Relaxed structures from a DFT study of these cases:
- tetrakis(dimethylamido)hafnium adsorbed on a full inhibitor layer of ethanol (bound by EtOH + OH* → C2H5O* + H2O; 5.4 per nm²), less one molecule per cell, on amorphous Al2O3 with 7.2 OH per nm²
- the reaction [C2H5O]* + Hf(NMe2)4 → NMe2* + [C2H5O]Hf(NMe2)3 (Hf(NMe2)4 = tetrakis(dimethylamido)hafnium) at a full inhibitor layer of ethanol (bound by EtOH + OH* → C2H5O* + H2O; 5.4 per nm²), less one molecule per cell, on amorphous Al2O3 with 7.2 OH per nm²
- the reaction O-H* + Hf(NMe2)4 → O-Hf(NMe2)3* + HNMe2 (Hf(NMe2)4 = tetrakis(dimethylamido)hafnium) at a full inhibitor layer of ethanol (bound by EtOH + OH* → C2H5O* + H2O; 5.4 per nm²), less one molecule per cell, on amorphous Al2O3 with 7.2 OH per nm²
- the reaction O-H* + Hf(NMe2)4 → O-Hf(NMe2)3* + HNMe2 (Hf(NMe2)4 = tetrakis(dimethylamido)hafnium) at a full inhibitor layer of ethanol (bound by EtOH + OH* → C2H5O* + H2O; 5.4 per nm²) on amorphous Al2O3 with 7.2 OH per nm²
- the reaction [C2H5O]* + Hf(NMe2)4 → NMe2* + [C2H5O]Hf(NMe2)3 (Hf(NMe2)4 = tetrakis(dimethylamido)hafnium) at a full inhibitor layer of ethanol (bound by EtOH + OH* → C2H5O* + H2O; 5.4 per nm²) on amorphous Al2O3 with 7.2 OH per nm²
- tetrakis(dimethylamido)hafnium adsorbed on a full inhibitor layer of ethanol (bound by EtOH + OH* → C2H5O* + H2O; 5.4 per nm²) on amorphous Al2O3 with 7.2 OH per nm²

They can include metastable forms and reference structures, such as a clean host or a free molecule. Learned potentials proposed many of the starting structures, and made any amorphous part.

A slab (Al36C18H58HfN4O61), relaxed in r2SCAN+rVV10 with the first 52 atoms held:
178
Lattice="10.3634 0 0 -0.0736 10.699 0 0 0 32.5" pbc="T T F"
H 0.559 4.656 6
H 9.607 0.713 6.199
H 5.632 10.403 6.731
O 0.467 5.129 6.829
O 9.748 10.666 6.761
H 9.216 6.821 7.071
O 5.081 10.394 7.52
H 5.85 3.325 7.611
H 1.074 0.032 7.696
O 8.667 6.339 7.703
O 9.895 2.857 7.856
O 7.309 9.059 7.923
O 7.394 1.112 8.008
O 5.21 2.731 8.013
O 2.407 3.369 8.13
Al 9.449 4.684 8.081
Al 1.776 5.05 8.104
O 2.843 6.349 8.106
Al 8.641 10.293 8.097
O 1.708 0.529 8.281
Al 1.059 2.227 8.485
Al 5.694 1.061 8.626
O 7.882 4.029 8.639
O 9.609 8.793 8.656
Al 8.473 2.212 8.85
Al 5.698 9.097 8.78
Al 8.071 7.672 8.858
O 3.776 9.044 9.201
Al 3.864 3.176 9.336
O 0.419 4.942 9.326
O 9.387 0.712 9.424
Al 3.141 7.388 9.432
O 4.031 1.361 9.509
O 6.329 7.542 9.528
Al 2.936 10.63 9.5
O 5.972 10.427 9.972
Al 6.879 4.149 10.114
O 0.801 2.328 10.245
O 5.134 4.168 10.174
Al 10.305 8.272 10.16
O 1.593 7.613 10.329
O 9.011 7.104 10.36
O 7.605 2.534 10.503
O 2.728 4.054 10.619
Al 0.226 0.58 10.739
O 4.096 6.629 10.674
Al 0.954 4.024 10.781
O 1.936 10.629 10.955
O 7.274 5.504 11.122
Al 5.875 6.843 11.183
O 9.971 9.604 11.252
Al 4.009 4.947 11.604
Al 5.875 10.122 11.639
Al 8.895 5.927 11.705
O 10.078 4.567 11.959
Al 8.008 1.818 12.094
Al 2.006 7.271 12.083
O 9.721 1.299 12.205
O 6.365 8.455 12.19
O 4.382 10.564 12.498
O 6.872 0.549 12.591
O 2.489 5.637 12.592
O 5.229 5.98 12.624
O 0.3 7.435 12.672
Al 2.551 10.414 12.682
O 4.512 3.584 12.757
Al 10.123 9.147 12.902
O 2.752 8.542 13.059
O 7.603 3.118 13.176
O 2.296 1.473 13.3
O 8.637 5.939 13.516
O 0.905 10.26 13.525
Al 0.376 1.252 13.724
Al 3.531 2.554 13.758
Al 6.014 3.362 13.796
Al 9.707 4.359 13.848
Al 7.085 8.518 13.862
O 8.832 8.62 13.937
Al 5.39 0.241 14.029
O 0.133 2.885 14.349
Al 2.27 5.396 14.325
Al 5.133 6.172 14.328
Al 9.965 7.053 14.442
O 5.069 1.919 14.481
O 0.576 5.528 14.584
O 6.5 7.164 14.799
O 6.638 9.985 14.797
O 2.876 3.803 14.887
O 6.024 4.739 14.923
O 3.491 6.599 14.893
Al 2.85 8.373 14.933
O 3.919 9.991 14.9
O 9.476 0.812 15.002
Al 7.643 5.655 15.119
O 0.989 8.078 15.163
O 8.62 4.187 15.369
Al 9.227 2.527 15.746
Al 8.047 10.658 15.684
O 8.874 6.8 15.929
H 3.938 10.057 15.873
H 0.769 8.486 16.009
H 2.542 2.176 16.131
C 2.501 3.269 16.207
O 7.586 1.585 16.285
H 8.558 7.656 16.292
H 1.464 3.528 16.402
O 3.031 8.666 16.689
H 4.926 0.997 16.842
O 8.476 9.424 16.833
H 4.482 3.577 16.968
H 0.097 9.916 17.208
O 10.015 2.63 17.303
H 6.396 2.918 17.271
C 3.45 3.784 17.251
C 6.79 1.91 17.425
H 3.338 4.862 17.384
H 0.127 5.295 17.373
H 5.39 6.062 17.435
H 7.16 5.854 17.465
H 1.688 7.333 17.546
C 5.667 0.918 17.638
C 9.573 9.517 17.729
H 5.974 10.592 17.68
C 2.626 7.872 17.769
H 3.376 7.09 17.976
H 8.582 3.884 18.145
C 6.236 5.766 18.072
H 9.817 8.5 18.069
H 3.24 3.299 18.207
H 7.435 1.939 18.308
C 9.621 3.55 18.294
H 6.124 4.713 18.332
C 0.134 4.793 18.343
H 7.073 8.331 18.33
H 5.312 8.237 18.419
H 9.269 0.751 18.584
H 5.161 1.12 18.585
H 1.162 4.544 18.615
H 1.763 9.555 18.793
C 9.275 10.413 18.916
C 6.239 7.993 18.958
C 2.434 8.722 19.011
H 10.108 5.493 19.089
H 9.648 3.048 19.272
N 6.32 6.573 19.258
H 3.387 9.138 19.344
H 8.346 10.105 19.401
H 10.081 10.359 19.652
H 2.008 8.135 19.828
H 6.25 8.582 19.884
H 9.247 7.729 20.246
H 5.075 2.632 20.289
H 7.526 2.214 20.62
H 3.712 6.487 20.922
H 4.373 4.109 20.963
C 5.145 3.349 21.123
H 0.129 6.823 21.122
N 6.46 3.95 21.194
Hf 6.656 5.98 21.171
C 9.541 7.366 21.233
C 7.489 2.962 21.428
H 8.472 3.435 21.48
N 8.507 6.525 21.786
C 3.836 6.907 21.925
H 3.447 7.936 21.893
H 9.74 8.242 21.87
H 4.886 2.804 22.043
N 5.226 6.879 22.328
H 7.323 2.412 22.368
H 3.191 6.337 22.613
H 9.763 5.371 23.048
C 8.857 5.993 23.088
H 8.05 5.357 23.48
C 5.421 7.534 23.602
H 5.1 8.587 23.568
H 9.031 6.788 23.829
H 6.475 7.521 23.888
H 4.848 7.048 24.407

A slab (Al36C18H58HfN4O61), relaxed in r2SCAN+rVV10 with the first 52 atoms held:
178
Lattice="10.3634 0 0 -0.0736 10.699 0 0 0 32.5" pbc="T T F"
H 0.559 4.656 6
H 9.607 0.713 6.199
H 5.632 10.403 6.731
O 0.467 5.129 6.829
O 9.748 10.666 6.761
H 9.216 6.821 7.071
O 5.081 10.394 7.52
H 5.85 3.325 7.611
H 1.074 0.032 7.696
O 8.667 6.339 7.703
O 9.895 2.857 7.856
O 7.309 9.059 7.923
O 7.394 1.112 8.008
O 5.21 2.731 8.013
O 2.407 3.369 8.13
Al 9.449 4.684 8.081
Al 1.776 5.05 8.104
O 2.843 6.349 8.106
Al 8.641 10.293 8.097
O 1.708 0.529 8.281
Al 1.059 2.227 8.485
Al 5.694 1.061 8.626
O 7.882 4.029 8.639
O 9.609 8.793 8.656
Al 8.473 2.212 8.85
Al 5.698 9.097 8.78
Al 8.071 7.672 8.858
O 3.776 9.044 9.201
Al 3.864 3.176 9.336
O 0.419 4.942 9.326
O 9.387 0.712 9.424
Al 3.141 7.388 9.432
O 4.031 1.361 9.509
O 6.329 7.542 9.528
Al 2.936 10.63 9.5
O 5.972 10.427 9.972
Al 6.879 4.149 10.114
O 0.801 2.328 10.245
O 5.134 4.168 10.174
Al 10.305 8.272 10.16
O 1.593 7.613 10.329
O 9.011 7.104 10.36
O 7.605 2.534 10.503
O 2.728 4.054 10.619
Al 0.226 0.58 10.739
O 4.096 6.629 10.674
Al 0.954 4.024 10.781
O 1.936 10.629 10.955
O 7.274 5.504 11.122
Al 5.875 6.843 11.183
O 9.971 9.604 11.252
Al 4.009 4.947 11.604
Al 5.872 10.119 11.636
Al 8.894 5.92 11.702
O 10.084 4.565 11.962
Al 8.003 1.817 12.096
Al 2.008 7.281 12.083
O 9.716 1.292 12.213
O 6.362 8.458 12.197
O 4.382 10.573 12.488
O 6.863 0.55 12.592
O 2.49 5.646 12.591
O 5.237 5.97 12.62
O 0.309 7.453 12.692
Al 2.552 10.425 12.692
O 4.496 3.581 12.756
Al 10.11 9.158 12.904
O 2.755 8.552 13.055
O 7.583 3.119 13.166
O 2.291 1.479 13.318
O 8.646 5.938 13.507
O 0.904 10.256 13.533
Al 0.361 1.237 13.743
Al 3.516 2.569 13.78
Al 6 3.375 13.783
Al 9.73 4.359 13.854
Al 7.081 8.541 13.875
O 8.827 8.624 13.942
Al 5.394 0.27 14.01
Al 2.279 5.428 14.327
Al 5.141 6.185 14.321
O 0.137 2.873 14.359
Al 9.973 7.063 14.45
O 5.066 1.936 14.494
O 0.582 5.528 14.587
O 6.506 7.172 14.798
O 6.616 10.01 14.808
O 2.907 3.847 14.906
O 6.027 4.748 14.918
O 3.51 6.629 14.873
Al 2.835 8.388 14.923
O 3.86 10.051 14.871
O 9.446 0.791 15.019
Al 7.656 5.646 15.09
O 1.001 8.067 15.202
O 8.626 4.177 15.356
Al 9.244 2.527 15.756
H 3.749 10.245 15.815
Al 8.019 10.655 15.751
O 8.862 6.794 15.916
H 8.502 7.649 16.242
H 0.945 8.156 16.165
C 2.639 3.419 16.288
O 7.646 1.61 16.375
H 2.996 2.386 16.368
H 1.562 3.416 16.45
O 2.922 8.596 16.706
H 6.334 3.07 16.944
O 8.295 9.335 16.85
H 5.037 0.983 16.969
H 4.438 4.338 17.044
H 4.975 8.781 17.016
H 2.979 5.331 17.235
O 10.113 2.702 17.254
C 3.369 4.31 17.258
C 6.786 2.169 17.37
C 4.068 8.354 17.485
H 4.255 7.271 17.564
H 1.431 0.65 17.743
H 6.522 5.202 17.683
C 5.713 1.196 17.801
H 10.001 9.849 17.922
H 8.081 5.975 18.027
H 9.541 8.148 17.969
C 9.141 9.172 17.978
H 6.589 6.927 18.091
H 6.143 0.254 18.152
H 7.398 2.477 18.226
H 0.566 6.238 18.238
H 9.379 1.111 18.349
H 3.224 3.928 18.27
C 7.031 5.944 18.325
C 10.145 1.902 18.394
C 1.144 1.256 18.608
H 5.122 1.624 18.614
H 10.11 4.742 18.681
H 1.909 2.023 18.761
H 3.687 10.01 18.812
C 3.898 8.939 18.875
C 0.399 5.534 19.07
H 9.898 2.513 19.277
H 1.37 5.069 19.306
H 7.553 8.665 19.334
C 8.379 9.378 19.271
H 7.968 10.388 19.328
H 3.062 8.461 19.388
H 1.137 0.607 19.489
H 4.803 8.801 19.475
H 5.037 4.624 19.67
N 6.915 5.603 19.723
H 4.95 6.372 19.945
H 0.83 8.038 19.958
H 9.036 9.228 20.131
C 5.543 5.47 20.162
N 10.196 6.195 20.231
H 8.169 1.563 20.678
C 0.681 7.254 20.719
H 6.86 2.74 20.891
Hf 8.489 5.399 21.003
H 1.682 6.882 20.993
H 5.5 5.297 21.243
C 7.789 2.365 21.331
H 0.093 2.173 21.444
N 8.751 3.434 21.475
H 0.243 7.721 21.605
H 7.468 8.028 21.657
C 9.994 2.966 22.052
H 0.353 3.786 22.129
H 7.544 1.903 22.3
C 7.535 7.682 22.694
N 8.04 6.325 22.753
H 9.843 2.555 23.063
H 6.528 7.763 23.133
H 8.187 8.386 23.235
H 8.455 4.793 24.116
C 8.096 5.824 24.107
H 7.105 5.842 24.587
H 8.769 6.426 24.737

A slab (Al36C10H34O61), relaxed in r2SCAN+rVV10 with the first 52 atoms held:
141
Lattice="10.3634 0 0 -0.0736 10.699 0 0 0 27.5" pbc="T T F"
H 0.559 4.656 6
H 9.607 0.713 6.199
H 5.632 10.403 6.731
O 0.467 5.129 6.829
O 9.748 10.666 6.761
H 9.216 6.821 7.071
O 5.081 10.394 7.52
H 5.85 3.325 7.611
H 1.074 0.032 7.696
O 8.667 6.339 7.703
O 9.895 2.857 7.856
O 7.309 9.059 7.923
O 7.394 1.112 8.008
O 5.21 2.731 8.013
O 2.407 3.369 8.13
Al 9.449 4.684 8.081
Al 1.776 5.05 8.104
O 2.843 6.349 8.106
Al 8.641 10.293 8.097
O 1.708 0.529 8.281
Al 1.059 2.227 8.485
Al 5.694 1.061 8.626
O 7.882 4.029 8.639
O 9.609 8.793 8.656
Al 8.473 2.212 8.85
Al 5.698 9.097 8.78
Al 8.071 7.672 8.858
O 3.776 9.044 9.201
Al 3.864 3.176 9.336
O 0.419 4.942 9.326
O 9.387 0.712 9.424
Al 3.141 7.388 9.432
O 4.031 1.361 9.509
O 6.329 7.542 9.528
Al 2.936 10.63 9.5
O 5.972 10.427 9.972
Al 6.879 4.149 10.114
O 0.801 2.328 10.245
O 5.134 4.168 10.174
Al 10.305 8.272 10.16
O 1.593 7.613 10.329
O 9.011 7.104 10.36
O 7.605 2.534 10.503
O 2.728 4.054 10.619
Al 0.226 0.58 10.739
O 4.096 6.629 10.674
Al 0.954 4.024 10.781
O 1.936 10.629 10.955
O 7.274 5.504 11.122
Al 5.875 6.843 11.183
O 9.971 9.604 11.252
Al 4.009 4.947 11.604
Al 5.874 10.119 11.636
Al 8.895 5.922 11.707
O 10.086 4.567 11.966
Al 8.002 1.818 12.097
Al 2.001 7.275 12.083
O 9.717 1.303 12.199
O 6.359 8.456 12.197
O 4.379 10.568 12.481
O 6.863 0.549 12.594
O 2.488 5.642 12.594
O 5.24 5.966 12.618
O 0.303 7.448 12.692
Al 2.549 10.426 12.692
O 4.489 3.584 12.762
Al 10.109 9.155 12.905
O 2.751 8.55 13.046
O 7.579 3.12 13.167
O 2.288 1.485 13.309
O 8.649 5.935 13.517
O 0.898 10.261 13.53
Al 0.355 1.244 13.727
Al 3.509 2.573 13.788
Al 5.997 3.376 13.782
Al 9.738 4.362 13.861
Al 7.078 8.535 13.872
O 8.823 8.618 13.943
Al 5.378 0.267 14.004
Al 2.281 5.423 14.333
Al 5.144 6.181 14.316
O 0.149 2.877 14.361
O 5.062 1.934 14.492
Al 9.969 7.064 14.462
O 0.585 5.534 14.596
O 6.507 7.167 14.798
O 6.59 9.997 14.807
O 9.389 0.809 14.943
O 2.922 3.85 14.929
O 6.029 4.747 14.924
O 3.514 6.63 14.863
Al 2.836 8.384 14.909
O 3.831 10.064 14.856
Al 7.659 5.645 15.092
O 1.002 8.073 15.19
O 8.63 4.175 15.366
Al 9.24 2.515 15.738
Al 7.992 10.678 15.713
H 3.699 10.257 15.797
O 8.856 6.789 15.942
H 0.947 8.192 16.15
C 2.706 3.44 16.329
H 8.517 7.64 16.295
O 7.621 1.625 16.356
H 3.258 2.503 16.459
H 1.643 3.245 16.472
O 2.939 8.586 16.689
H 6.096 2.939 16.764
O 8.363 9.416 16.851
H 5.153 0.658 17.007
H 4.283 4.698 17.103
H 4.96 8.853 17.108
O 10.204 2.499 17.185
H 2.665 5.428 17.188
C 6.669 2.162 17.278
C 3.225 4.492 17.276
H 4.329 7.241 17.415
C 4.07 8.311 17.475
H 10.094 8.631 17.646
H 10.028 10.394 17.629
C 5.747 1.093 17.814
C 9.424 9.491 17.792
H 7.215 2.639 18.098
H 6.305 0.286 18.294
H 3.102 4.135 18.3
H 5.057 1.518 18.547
C 9.882 2.355 18.533
H 9.113 1.579 18.68
H 9.462 3.291 18.938
C 3.811 8.684 18.921
H 1.188 1.053 18.953
H 3.577 9.748 19.005
C 8.9 9.443 19.213
C 0.748 1.974 19.342
H 1.501 2.763 19.281
H 2.957 8.121 19.306
H 8.326 8.528 19.373
H 8.248 10.295 19.418
H 4.681 8.469 19.545
H 9.726 9.466 19.927
H 0.495 1.823 20.394

A slab (Al36C10H34O61), relaxed in r2SCAN+rVV10 with the first 52 atoms held:
141
Lattice="10.3634 0 0 -0.0736 10.699 0 0 0 27.5" pbc="T T F"
H 0.559 4.656 6
H 9.607 0.713 6.199
H 5.632 10.403 6.731
O 0.467 5.129 6.829
O 9.748 10.666 6.761
H 9.216 6.821 7.071
O 5.081 10.394 7.52
H 5.85 3.325 7.611
H 1.074 0.032 7.696
O 8.667 6.339 7.703
O 9.895 2.857 7.856
O 7.309 9.059 7.923
O 7.394 1.112 8.008
O 5.21 2.731 8.013
O 2.407 3.369 8.13
Al 9.449 4.684 8.081
Al 1.776 5.05 8.104
O 2.843 6.349 8.106
Al 8.641 10.293 8.097
O 1.708 0.529 8.281
Al 1.059 2.227 8.485
Al 5.694 1.061 8.626
O 7.882 4.029 8.639
O 9.609 8.793 8.656
Al 8.473 2.212 8.85
Al 5.698 9.097 8.78
Al 8.071 7.672 8.858
O 3.776 9.044 9.201
Al 3.864 3.176 9.336
O 0.419 4.942 9.326
O 9.387 0.712 9.424
Al 3.141 7.388 9.432
O 4.031 1.361 9.509
O 6.329 7.542 9.528
Al 2.936 10.63 9.5
O 5.972 10.427 9.972
Al 6.879 4.149 10.114
O 0.801 2.328 10.245
O 5.134 4.168 10.174
Al 10.305 8.272 10.16
O 1.593 7.613 10.329
O 9.011 7.104 10.36
O 7.605 2.534 10.503
O 2.728 4.054 10.619
Al 0.226 0.58 10.739
O 4.096 6.629 10.674
Al 0.954 4.024 10.781
O 1.936 10.629 10.955
O 7.274 5.504 11.122
Al 5.875 6.843 11.183
O 9.971 9.604 11.252
Al 4.009 4.947 11.604
Al 5.867 10.117 11.635
Al 8.896 5.923 11.705
O 10.082 4.565 11.96
Al 8.004 1.819 12.095
Al 2.006 7.283 12.088
O 9.717 1.295 12.203
O 6.362 8.456 12.192
O 4.374 10.565 12.492
O 6.854 0.557 12.583
O 2.49 5.648 12.59
O 5.235 5.974 12.623
O 0.302 7.442 12.683
Al 2.545 10.415 12.678
O 4.5 3.586 12.765
Al 10.11 9.148 12.903
O 2.751 8.554 13.068
O 7.591 3.115 13.178
O 2.297 1.465 13.322
O 8.646 5.931 13.517
O 0.902 10.25 13.526
Al 0.368 1.235 13.727
Al 3.52 2.562 13.777
Al 6.005 3.364 13.8
Al 9.726 4.355 13.853
Al 7.083 8.522 13.866
O 8.83 8.609 13.944
Al 5.405 0.257 14.003
O 0.137 2.87 14.343
Al 2.279 5.425 14.324
Al 5.143 6.177 14.327
O 5.061 1.921 14.486
Al 9.965 7.053 14.452
O 0.581 5.519 14.589
O 6.513 7.16 14.798
O 6.636 9.995 14.781
O 2.898 3.836 14.902
O 6.034 4.742 14.931
O 3.509 6.62 14.881
Al 2.855 8.376 14.946
O 3.968 9.963 14.913
O 9.44 0.792 14.971
Al 7.659 5.644 15.102
O 0.996 8.048 15.185
O 8.638 4.177 15.376
Al 9.226 2.502 15.724
Al 8.023 10.66 15.703
O 8.864 6.786 15.946
H 4.1 10.036 15.869
H 0.953 8.04 16.151
O 7.583 1.612 16.281
H 2.716 2.311 16.293
C 2.538 3.391 16.256
H 8.535 7.637 16.31
H 1.469 3.539 16.377
O 2.967 8.49 16.733
H 4.957 1.324 16.908
O 8.327 9.423 16.88
H 4.428 3.962 17.126
H 1.586 9.988 17.166
O 10.055 2.454 17.257
C 3.36 4.119 17.288
H 3.162 5.194 17.271
H 6.654 3.054 17.394
C 6.913 1.993 17.483
C 2.525 9.546 17.545
H 3.252 10.381 17.563
C 5.673 1.159 17.714
H 5.922 0.095 17.764
H 9.984 8.79 17.919
H 9.749 10.544 17.909
H 0.328 4.294 17.968
C 9.222 9.581 17.972
H 7.614 1.889 18.32
C 10.057 3.436 18.254
H 3.094 3.747 18.279
H 9.05 3.86 18.406
H 5.197 1.437 18.657
H 1.61 8.256 19.013
C 2.33 9.077 18.974
C 8.489 9.474 19.293
H 1.197 2.428 19.42
H 7.96 8.522 19.362
H 3.275 8.712 19.38
H 7.757 10.279 19.394
C 0.197 2.847 19.559
H 1.965 9.891 19.607
H 9.904 2.036 19.886
H 9.191 9.544 20.128
H 0.24 3.602 20.347

A slab (Al36C18H58HfN4O61), relaxed in r2SCAN+rVV10 with the first 52 atoms held:
178
Lattice="10.3634 0 0 -0.0736 10.699 0 0 0 32.5" pbc="T T F"
H 0.559 4.656 6
H 9.607 0.713 6.199
H 5.632 10.403 6.731
O 0.467 5.129 6.829
O 9.748 10.666 6.761
H 9.216 6.821 7.071
O 5.081 10.394 7.52
H 5.85 3.325 7.611
H 1.074 0.032 7.696
O 8.667 6.339 7.703
O 9.895 2.857 7.856
O 7.309 9.059 7.923
O 7.394 1.112 8.008
O 5.21 2.731 8.013
O 2.407 3.369 8.13
Al 9.449 4.684 8.081
Al 1.776 5.05 8.104
O 2.843 6.349 8.106
Al 8.641 10.293 8.097
O 1.708 0.529 8.281
Al 1.059 2.227 8.485
Al 5.694 1.061 8.626
O 7.882 4.029 8.639
O 9.609 8.793 8.656
Al 8.473 2.212 8.85
Al 5.698 9.097 8.78
Al 8.071 7.672 8.858
O 3.776 9.044 9.201
Al 3.864 3.176 9.336
O 0.419 4.942 9.326
O 9.387 0.712 9.424
Al 3.141 7.388 9.432
O 4.031 1.361 9.509
O 6.329 7.542 9.528
Al 2.936 10.63 9.5
O 5.972 10.427 9.972
Al 6.879 4.149 10.114
O 0.801 2.328 10.245
O 5.134 4.168 10.174
Al 10.305 8.272 10.16
O 1.593 7.613 10.329
O 9.011 7.104 10.36
O 7.605 2.534 10.503
O 2.728 4.054 10.619
Al 0.226 0.58 10.739
O 4.096 6.629 10.674
Al 0.954 4.024 10.781
O 1.936 10.629 10.955
O 7.274 5.504 11.122
Al 5.875 6.843 11.183
O 9.971 9.604 11.252
Al 4.009 4.947 11.604
Al 5.9 10.099 11.647
Al 8.897 5.898 11.664
O 10.055 4.532 11.926
Al 8.019 1.833 12.102
Al 2.077 7.298 12.054
O 9.717 1.28 12.215
O 6.399 8.431 12.252
O 4.391 10.559 12.486
O 6.867 0.572 12.591
O 2.501 5.659 12.605
O 5.238 5.971 12.628
O 0.373 7.503 12.587
O 4.496 3.558 12.728
Al 2.552 10.436 12.673
Al 10.113 9.185 12.915
O 2.771 8.577 13.048
O 7.628 3.156 13.194
O 2.273 1.482 13.335
O 8.713 6.003 13.44
O 0.909 10.266 13.555
Al 0.334 1.255 13.768
Al 3.521 2.556 13.772
Al 5.992 3.326 13.761
Al 9.533 4.376 13.85
Al 5.457 0.207 14
Al 7.146 8.391 13.958
O 8.909 8.52 14.02
Al 10.053 6.996 14.169
O -0.002 2.899 14.342
Al 2.255 5.425 14.339
Al 5.151 6.153 14.33
O 5.059 1.876 14.441
O 0.538 5.481 14.578
O 6.71 9.932 14.783
O 2.878 3.831 14.896
O 3.513 6.635 14.893
O 6.582 7.019 14.922
Al 2.844 8.38 14.911
O 4.094 9.845 14.894
O 9.425 0.782 15.02
O 5.813 4.616 14.96
O 0.994 7.941 15.093
O 8.565 4.269 15.448
Al 9.167 2.533 15.742
Al 8.053 0.025 15.78
Al 7.23 5.367 15.795
H 4.23 9.853 15.855
O 7.463 1.724 16.125
H 0.891 7.984 16.054
C 2.627 3.413 16.284
H 3.185 2.483 16.431
H 1.563 3.196 16.383
H 4.905 0.89 16.695
H 6.017 3.058 16.735
O 2.797 8.707 16.689
H 2.665 0.085 16.788
H 1.09 9.892 16.837
C 6.552 2.193 17.134
H 4.175 4.653 17.126
H 2.562 5.407 17.145
H 9.062 7.284 17.051
O 10.015 2.386 17.247
H -0.029 6.03 17.197
O 8.179 9.768 17.187
C 2.135 9.858 17.184
C 3.106 4.464 17.255
O 6.996 5.658 17.439
C 5.561 1.122 17.535
C 9.844 6.877 17.705
H 0.24 7.672 17.815
H 6.07 0.215 17.862
H 7.132 2.541 17.993
H 0.25 4.23 17.967
H 6.471 8.374 18.047
H 9.907 10.591 17.982
H 5.034 6.458 18.095
H 4.745 8.787 18.123
C 10.173 3.283 18.314
H 2.929 4.11 18.272
C 9.007 10.058 18.302
H 4.929 1.474 18.351
C 5.569 8.318 18.666
H 9.312 9.105 18.748
C 2.164 9.912 18.698
H 9.202 3.549 18.756
H 8.229 1.219 19
H 1.665 2.389 18.96
N 9.301 6.521 18.996
N 5.25 6.913 18.979
H 1.679 0.078 19.056
H 1.709 9.014 19.12
H 3.187 9.985 19.073
H 5.291 3.721 19.348
C 8.388 0.202 19.357
C 0.702 2.686 19.385
Hf 7.349 5.951 19.399
H 3.197 7.225 19.42
H 5.752 8.845 19.603
H 0.788 5.769 19.715
H 7.359 10.465 19.652
H 0.243 1.797 19.819
C 4.095 6.801 19.878
C -0.013 6.475 19.992
H 6.067 2.312 20.087
H 3.913 5.752 20.117
H 0.464 7.459 20.133
H 0.882 3.404 20.19
C 5.882 3.39 20.21
H 9.01 0.256 20.254
N 7.112 4.137 20.308
H 8.659 8.565 20.722
H 4.311 7.332 20.803
H 9.949 6.172 20.961
H 5.254 3.502 21.111
H 8.244 2.587 21.194
N 7.333 7.025 21.215
C 7.952 3.633 21.372
H 8.867 4.222 21.454
C 8.005 8.259 21.538
H 7.302 9.087 21.74
H 5.978 5.692 22.126
H 7.443 3.67 22.348
C 6.524 6.614 22.343
H 8.623 8.156 22.447
H 5.784 7.383 22.63
H 7.139 6.433 23.24
